Crystal record: LiSb3O4F2 (Amm2)

LiSb3O4F2 was modelled from LiSb3O4Cl2 (Amm2; itself a constructed crystal) by replacing Cl by F.

Structure relaxed by HSE06 in our DFT code. Relaxed separately: r2SCAN (our DFT code), r2SCAN+D4 (our DFT code) and the hybrid B1WC (VASP).

Computing times, on virtual CPUs of a shared AMD EPYC server
Method | k-points | One run
HSE06 (our DFT code) | 5×6×6 | 56 s on 4 CPUs
r2SCAN (our DFT code) | 5×6×6 | 72 s on 1 CPU
r2SCAN+D4 (our DFT code) | 5×6×6 | 30 s on 1 CPU
B1WC (VASP) | 3×3×3 | not given
One run is the wall time to compute the 10-atom cell from scratch, at fixed geometry with those k-points, plus any analysis of its bands, orbitals and charges, which differs between methods. Semilocal runs correct the energies, forces and stresses of B1WC (VASP) for a coarse k-mesh, and a single run's time leaves them out.

A machine-learned potential finds that this structure, once disturbed, distorts and gains at least 43 meV per atom. Spin-orbit coupling is left out of the properties listed below, though the crystal holds Sb. B1WC is a global hybrid on the Wu-Cohen GGA, made for ferroelectric oxides.

Property | Method and value
Band gap (eV) | HSE06 gives 3.69, r2SCAN gives 3.00, r2SCAN+D4 gives 2.87, B1WC gives 3.57
Formation energy (eV/atom) | HSE06 gives −1.624, r2SCAN gives −1.745, r2SCAN+D4 gives −1.771
Volume per atom (Å³) | HSE06 gives 16.07, r2SCAN gives 15.72, r2SCAN+D4 gives 15.15, B1WC gives 15.32
Long-wavelength refractive index | r2SCAN+D4 gives 2.01
Highest TO phonon at Γ (cm⁻¹) | r2SCAN+D4 gives 665

The machine-learned potential SevenNet-l3i5+D3(BJ) has no result, as it relaxes the crystal to another structure.

At 0 K, HSE06 finds a vibration that is very soft or unstable.

The crystal is orthorhombic (Amm2). Its primitive cell in extended XYZ format, in Å:
10
Lattice="5.1643 0 0 0 2.5849 6.0176 0 -2.5849 6.0176" pbc="T T T"
Li 0 0 0.481
O 3.842 1.256 6.922
O 1.322 -1.256 6.922
O 1.322 1.256 6.922
O 3.842 -1.256 6.922
F 0 0 2.849
F 2.582 0 9.106
Sb 0 0 8.105
Sb 2.582 0 5.9
Sb 2.582 0 2.078

Li has 1 F at 2.37 and 4 O at 1.92 Å.